Relaxed structures: P-3m1 Sb2Te(0001) on P21/m PbTi3O7(001)

3 cells of Sb2Te(0001) on 2 of PbTi3O7(001), with [01-10] along [1-10]; the film is strained by +1.9% and +1.7% in the plane and −2.5% along its normal. The learned potential PET-MAD placed the film on the substrate, for up to three pairs of terminations. DFT then relaxed up to 6 Å on each side of the interface, with the rest of the substrate held and the rest of the film rigid, and the same atoms of each slab alone.

The interface (56 O, 8 Pb, 18 Sb, 9 Te and 24 Ti atoms), relaxed in r2SCAN+rVV10:
115
Lattice="3.8079 6.5848 0 -3.8079 6.5848 0 0 0 50.4" pbc="T T F"
O -2.853 7.474 6.596
O 0.955 7.474 6.596
O 0.955 3.872 7.075
O 0.955 10.457 7.075
Ti -2.852 5.826 7.323
Ti 0.956 5.826 7.323
O -0.95 5.766 7.616
O 2.858 5.766 7.616
Ti 0.956 2.302 7.874
Ti 0.956 8.887 7.874
O -0.95 1.983 8.455
O -0.95 8.568 8.455
O -2.853 6.561 9.082
O 0.954 6.561 9.082
Ti -0.949 6.417 9.492
Ti 2.859 6.417 9.492
O 0.954 2.863 9.873
O 0.954 9.448 9.873
O -0.948 4.82 10.205
O -0.948 11.405 10.205
Ti -0.954 2.895 10.339
Ti -0.954 9.48 10.339
O -0.953 7.525 11.002
O 2.855 7.525 11.002
O -0.952 3.151 12.162
O -0.952 9.736 12.162
Pb 0.952 4.875 12.413
Pb 0.952 11.46 12.413
Ti -0.952 7.86 12.944
Ti 2.856 7.86 12.944
O -2.856 8.067 13.231
O 0.952 8.067 13.231
O -0.952 6.071 13.432
O 2.856 6.071 13.432
O 0.952 4.048 14.601
O 0.952 10.633 14.601
O -0.952 2.053 14.802
O -0.952 8.638 14.802
Ti 0.952 2.26 15.089
Ti 0.952 8.844 15.089
Pb -0.952 5.244 15.62
Pb 2.856 5.244 15.62
O -2.856 6.969 15.871
O 0.952 6.968 15.871
O 0.952 2.64 17.045
O 0.952 9.225 17.045
Ti -2.856 7.252 17.669
Ti 0.952 7.252 17.669
O -2.856 5.335 17.957
O 0.952 5.335 17.957
O -0.952 7.33 18.073
O 2.856 7.33 18.073
Ti 0.952 3.701 18.637
Ti 0.952 10.285 18.637
O -0.952 3.442 19.099
O -0.952 10.027 19.099
O -2.856 8.203 19.547
O 0.952 8.203 19.547
Ti -0.952 7.944 20.009
Ti 2.856 7.944 20.009
O 0.952 4.314 20.573
O 0.952 10.899 20.573
O -0.952 6.31 20.689
O 2.856 6.31 20.689
Ti -0.952 4.393 20.977
Ti -0.952 10.977 20.977
O -0.966 2.411 21.599
O -0.931 9.009 21.586
O -0.879 4.655 22.779
O -1.016 11.253 22.775
Pb 0.933 6.448 23.002
Pb -2.849 6.235 23.274
Ti -0.884 2.76 23.533
Ti -1.001 9.38 23.518
O 0.957 2.942 23.824
O 0.967 9.641 23.796
O -0.922 7.603 24.029
O 2.83 7.576 24.079
O -0.886 3.445 25.421
O 0.86 5.804 25.377
O -0.988 10.097 25.367
O -2.796 5.485 25.46
Ti 0.965 10.229 25.584
Ti 0.948 3.997 25.702
Pb -0.916 7.257 26.344
Pb 2.653 7.088 26.367
O 0.948 8.62 26.564
O 1.061 3.825 27.429
Sb 0.495 2.179 28.899
Sb 0.444 10.852 28.997
Sb 0.501 6.351 29.162
Sb -0.864 4.189 30.533
Sb -0.805 8.644 30.452
Sb 3.066 6.417 30.563
Sb 1.709 4.224 32.786
Sb -2.128 6.394 32.822
Sb 1.691 8.586 32.819
Sb 0.424 2.005 34.297
Sb 0.424 6.395 34.297
Sb 0.424 10.784 34.297
Te -0.847 4.202 36.759
Te 2.961 6.396 36.759
Te -0.847 8.591 36.759
Sb 1.692 4.204 38.409
Sb -2.115 6.399 38.409
Sb 1.692 8.594 38.409
Te 0.42 2.009 40.293
Te 0.42 6.398 40.293
Te 0.42 10.788 40.293
Sb -0.845 4.204 42.221
Sb 2.963 6.399 42.221
Sb -0.845 8.594 42.221
Te 1.688 4.202 43.861
Te -2.12 6.397 43.861
Te 1.688 8.592 43.861

The strained slab of P-3m1 Sb2Te(0001) alone (18 Sb and 9 Te atoms), relaxed in r2SCAN+rVV10:
27
Lattice="3.8079 6.5848 0 -3.8079 6.5848 0 0 0 28" pbc="T T F"
Sb 0.49 2.077 6.558
Sb 0.49 6.467 6.558
Sb 0.489 10.857 6.558
Sb -0.781 4.272 8.056
Sb 3.026 6.468 8.056
Sb -0.782 8.661 8.056
Sb 1.754 4.269 10.348
Sb -2.054 6.465 10.348
Sb 1.754 8.66 10.348
Sb 0.485 2.075 11.83
Sb 0.485 6.464 11.83
Sb 0.485 10.854 11.83
Te -0.786 4.271 14.292
Te 3.022 6.466 14.292
Te -0.786 8.661 14.292
Sb 1.754 4.274 15.942
Sb -2.054 6.468 15.942
Sb 1.754 8.663 15.942
Te 0.481 2.078 17.827
Te 0.481 6.468 17.827
Te 0.481 10.858 17.827
Sb -0.783 4.274 19.755
Sb 3.024 6.469 19.755
Sb -0.783 8.664 19.755
Te 1.75 4.271 21.395
Te -2.058 6.466 21.395
Te 1.75 8.661 21.395

The interface (56 O, 8 Pb, 18 Sb, 9 Te and 24 Ti atoms), relaxed in r2SCAN+rVV10:
115
Lattice="3.8079 6.5848 0 -3.8079 6.5848 0 0 0 50.4" pbc="T T F"
O -0.954 7.757 6.533
O 2.854 7.757 6.533
Pb 0.947 2.668 6.785
Pb 0.947 9.253 6.785
O -0.954 4.562 7.692
Ti -0.957 6.394 7.739
Ti 2.851 6.394 7.739
O -0.954 11.147 7.692
O -2.86 6.572 8.029
O 0.948 6.572 8.029
O 0.948 2.515 9.097
O 0.948 9.1 9.097
O -0.955 7.141 9.555
O 2.852 7.141 9.555
Ti -2.859 7.363 9.822
Ti 0.949 7.363 9.822
Pb -0.955 3.824 9.943
Pb -0.955 10.409 9.943
O -2.86 5.472 10.545
O 0.949 5.472 10.545
O -2.859 7.718 11.717
O 0.949 7.718 11.717
Ti -2.856 5.727 12.338
Ti 0.952 5.727 12.338
O 0.952 3.81 12.626
O 0.952 10.395 12.626
O -0.952 5.806 12.741
O 2.856 5.806 12.741
Ti 0.952 2.176 13.306
Ti 0.952 8.76 13.306
O -0.952 1.917 13.767
O -0.952 8.502 13.767
O -2.856 6.678 14.216
O 0.952 6.678 14.216
Ti -0.952 6.419 14.677
Ti 2.856 6.419 14.677
O 0.952 2.789 15.242
O 0.952 9.374 15.242
O -0.952 4.785 15.357
O -0.952 11.37 15.357
Ti -0.952 2.868 15.646
Ti -0.952 9.453 15.646
O -0.952 7.479 16.27
O 2.856 7.479 16.27
O -0.952 3.151 17.444
O -0.952 9.736 17.444
Pb 0.952 4.875 17.694
Pb 0.952 11.46 17.694
Ti -0.952 7.86 18.225
Ti 2.856 7.86 18.225
O -2.856 8.067 18.513
O 0.952 8.067 18.513
O -0.952 6.071 18.714
O 2.856 6.071 18.714
O 0.952 4.048 19.883
O 0.952 10.633 19.883
O -0.952 2.053 20.084
O -0.952 8.638 20.084
Ti 0.952 2.26 20.371
Ti 0.952 8.844 20.371
Pb -0.952 5.244 20.902
Pb 2.856 5.244 20.902
O -2.856 6.969 21.152
O 0.952 6.968 21.152
O 0.953 2.601 22.317
O 0.957 9.197 22.327
Ti -2.857 7.24 22.972
Ti 0.95 7.249 22.97
O 0.943 5.316 23.12
O -2.842 5.316 23.163
O -0.95 7.28 23.433
O 2.852 7.269 23.43
Ti 0.946 3.72 23.83
Ti 0.97 10.292 23.859
O -0.947 3.55 24.288
O -0.943 10.154 24.268
O -2.858 8.141 24.844
O 0.949 8.16 24.856
Ti -0.961 7.819 25.412
Ti 2.854 7.816 25.411
O 0.954 4.35 25.69
O 0.962 10.904 25.778
Ti -0.949 10.868 26.034
Ti -0.917 4.278 26.087
O 2.831 6.246 26.21
O -0.948 6.259 26.212
O -0.928 2.572 26.733
O -1.01 9.187 26.731
Sb 0.672 4.483 29.142
Sb -3.021 6.7 29.07
Sb 0.793 8.807 29.099
Sb -0.495 11.059 30.525
Sb -0.515 2.246 30.626
Sb -0.54 6.686 30.635
Sb -1.799 4.468 32.888
Sb 2.012 6.658 32.893
Sb -1.798 8.861 32.893
Sb 0.744 4.468 34.377
Sb -3.064 6.663 34.377
Sb 0.744 8.857 34.377
Te -0.527 2.275 36.839
Te -0.527 6.664 36.839
Te -0.527 11.054 36.839
Sb -1.795 4.472 38.489
Sb 2.013 6.667 38.489
Sb -1.795 8.861 38.489
Te 0.74 4.471 40.373
Te -3.068 6.666 40.373
Te 0.74 8.861 40.373
Sb -0.525 2.277 42.301
Sb -0.525 6.667 42.301
Sb -0.525 11.057 42.301
Te -1.8 4.47 43.941
Te 2.008 6.665 43.941
Te -1.8 8.86 43.941

The interface (56 O, 8 Pb, 18 Sb, 9 Te and 24 Ti atoms), relaxed in r2SCAN+rVV10:
115
Lattice="3.8079 6.5848 0 -3.8079 6.5848 0 0 0 51.2" pbc="T T F"
O -0.954 7.757 6.87
O 2.854 7.757 6.87
Pb 0.947 2.668 7.122
Pb 0.947 9.253 7.122
O -0.954 4.562 8.029
O -0.954 11.147 8.029
Ti -0.957 6.394 8.075
Ti 2.851 6.394 8.075
O -2.86 6.572 8.366
O 0.948 6.572 8.366
O 0.948 2.515 9.434
O 0.948 9.1 9.434
O -0.955 7.141 9.892
O 2.852 7.141 9.892
Ti -2.859 7.363 10.159
Ti 0.949 7.363 10.159
Pb -0.955 3.824 10.28
Pb -0.955 10.409 10.28
O -2.86 5.472 10.882
O 0.949 5.472 10.882
O -2.859 7.718 12.053
O 0.949 7.718 12.053
Ti -2.856 5.727 12.674
Ti 0.952 5.727 12.674
O 0.952 3.81 12.963
O 0.952 10.395 12.963
O -0.952 5.806 13.078
O 2.856 5.806 13.078
Ti 0.952 2.176 13.643
Ti 0.952 8.76 13.643
O -0.952 1.917 14.104
O -0.952 8.502 14.104
O -2.856 6.678 14.553
O 0.952 6.678 14.553
Ti -0.952 6.419 15.014
Ti 2.856 6.419 15.014
O 0.952 2.789 15.579
O 0.952 9.374 15.579
O -0.952 4.785 15.694
O -0.952 11.37 15.694
Ti -0.952 2.868 15.983
Ti -0.952 9.453 15.983
O -0.952 7.479 16.607
O 2.856 7.479 16.607
O -0.952 3.151 17.781
O -0.952 9.736 17.781
Pb 0.952 4.875 18.031
Pb 0.952 11.46 18.031
Ti -0.952 7.86 18.562
Ti 2.856 7.86 18.562
O -2.856 8.067 18.849
O 0.952 8.067 18.849
O -0.952 6.071 19.051
O 2.856 6.071 19.051
O 0.952 4.048 20.219
O 0.952 10.633 20.219
O -0.952 2.053 20.421
O -0.952 8.638 20.421
Ti 0.952 2.26 20.708
Ti 0.952 8.844 20.708
Pb -0.952 5.244 21.239
Pb 2.856 5.244 21.239
O -2.856 6.969 21.489
O 0.952 6.968 21.489
O 0.951 2.605 22.664
O 0.952 9.188 22.658
Ti -2.856 7.246 23.31
Ti 0.953 7.243 23.31
O -2.855 5.313 23.468
O 0.95 5.314 23.486
O -0.953 7.271 23.772
O 2.857 7.27 23.773
Ti 0.95 3.712 24.186
Ti 0.951 10.3 24.174
O -0.953 3.56 24.614
O -0.954 10.149 24.611
O -2.856 8.142 25.199
O 0.952 8.145 25.183
Ti -0.948 7.806 25.757
Ti 2.852 7.809 25.758
O 0.951 4.316 26.085
O 0.951 10.926 26.055
Ti -0.961 4.269 26.392
Ti -0.947 10.854 26.39
O -0.941 6.242 26.557
O 2.844 6.244 26.554
O -0.983 2.587 27.073
O -0.918 9.17 27.066
Te -2.829 5.299 29.518
Te 0.971 7.527 29.531
Te 0.993 3.225 29.587
Sb -0.339 0.971 31.192
Sb -0.256 5.366 31.199
Sb -0.275 9.733 31.156
Te -1.543 3.13 33.116
Te 2.254 5.368 33.1
Te -1.582 7.556 33.146
Sb 0.978 3.156 35.039
Sb -2.83 5.351 35.039
Sb 0.978 7.546 35.039
Te -0.291 0.963 36.689
Te -0.291 5.353 36.689
Te -0.291 9.743 36.689
Sb -1.561 3.156 39.154
Sb 2.247 5.351 39.154
Sb -1.561 7.546 39.154
Sb 0.973 3.156 40.629
Sb -2.835 5.351 40.629
Sb 0.973 7.546 40.629
Sb -0.288 0.965 42.904
Sb -0.288 5.355 42.904
Sb -0.288 9.745 42.904
Sb -1.561 3.156 44.383
Sb 2.247 5.351 44.383
Sb -1.561 7.546 44.383

The strained slab of P-3m1 Sb2Te(0001) alone (18 Sb and 9 Te atoms), relaxed in r2SCAN+rVV10:
27
Lattice="3.8079 6.5848 0 -3.8079 6.5848 0 0 0 28" pbc="T T F"
Te 0.978 3.156 6.572
Te -2.83 5.351 6.572
Te 0.978 7.546 6.572
Sb -0.286 0.961 8.205
Sb -0.286 5.351 8.205
Sb -0.286 9.74 8.205
Te -1.561 3.155 10.139
Te 2.247 5.35 10.139
Te -1.561 7.545 10.139
Sb 0.977 3.153 12.053
Sb -2.831 5.348 12.053
Sb 0.977 7.543 12.053
Te -0.292 0.961 13.703
Te -0.292 5.35 13.703
Te -0.292 9.74 13.703
Sb -1.562 3.153 16.168
Sb 2.246 5.348 16.168
Sb -1.562 7.543 16.168
Sb 0.972 3.153 17.643
Sb -2.836 5.348 17.643
Sb 0.972 7.543 17.643
Sb -0.289 0.962 19.918
Sb -0.289 5.352 19.918
Sb -0.289 9.742 19.918
Sb -1.562 3.153 21.397
Sb 2.245 5.348 21.397
Sb -1.562 7.543 21.397
